Relaxed point defects in FeRhNi2 (P4/mmm)

Each is one defect in a periodic cell, named by the atoms that it adds and removes. Nearby atoms may have rearranged, and its site needn't be the most stable one. Unless it was free, the lattice is the bulk crystal's, which may come from another functional.

One Fe vacancy (Fe15Ni32Rh16, net moment 86.6 μB), relaxed in r2SCAN:
63
Lattice="-7.1906 -7.1906 0 7.1906 -7.1906 0 0 7.1906 7.3525" pbc="T T T"
Fe 0 -10.799 0
Rh -1.792 -8.983 0
Rh 1.792 -8.983 0
Fe -3.609 -7.191 0
Fe 0 -7.191 0
Fe 3.609 -7.191 0
Rh -5.51 -5.51 0
Rh 5.51 -5.51 0
Rh -1.792 -5.398 0
Rh 1.792 -5.398 0
Fe -3.595 -3.595 0
Fe 0 -3.582 0
Fe 3.595 -3.595 0
Rh -1.681 -1.681 0
Rh 1.681 -1.681 0
Ni -1.798 -10.803 1.81
Ni 1.798 -10.803 1.81
Ni -3.612 -8.989 1.81
Ni 0 -8.993 1.836
Ni 3.612 -8.989 1.81
Ni -1.803 -7.191 1.836
Ni 1.803 -7.191 1.836
Ni -3.612 -5.392 1.81
Ni 0 -5.388 1.836
Ni 3.612 -5.392 1.81
Ni -1.798 -3.578 1.81
Ni 1.798 -3.578 1.81
Ni 0 -1.8 1.893
Ni -1.8 0 1.893
Ni 1.8 0 1.893
Ni 0 1.8 1.893
Fe 0 -7.191 3.66
Rh -5.376 -5.376 3.7
Rh -1.814 -5.376 3.652
Rh 1.814 -5.376 3.652
Rh 5.376 -5.376 3.7
Fe -3.595 -3.595 3.676
Fe 0 -3.595 3.676
Fe 3.595 -3.595 3.676
Rh -5.376 -1.814 3.652
Rh -1.814 -1.814 3.7
Rh 1.814 -1.814 3.7
Rh 5.376 -1.814 3.652
Fe -3.595 0 3.676
Fe 0 0 3.693
Fe 3.595 0 3.676
Fe 0 3.595 3.676
Ni 0 -8.991 5.459
Ni -1.8 -7.191 5.459
Ni 1.8 -7.191 5.459
Ni 0 -5.39 5.459
Ni -1.798 -3.612 5.542
Ni 1.798 -3.612 5.542
Ni -3.612 -1.798 5.542
Ni 0 -1.803 5.517
Ni 3.612 -1.798 5.542
Ni -1.803 0 5.517
Ni 1.803 0 5.517
Ni -3.612 1.798 5.542
Ni 0 1.803 5.517
Ni 3.612 1.798 5.542
Ni -1.798 3.612 5.542
Ni 1.798 3.612 5.542
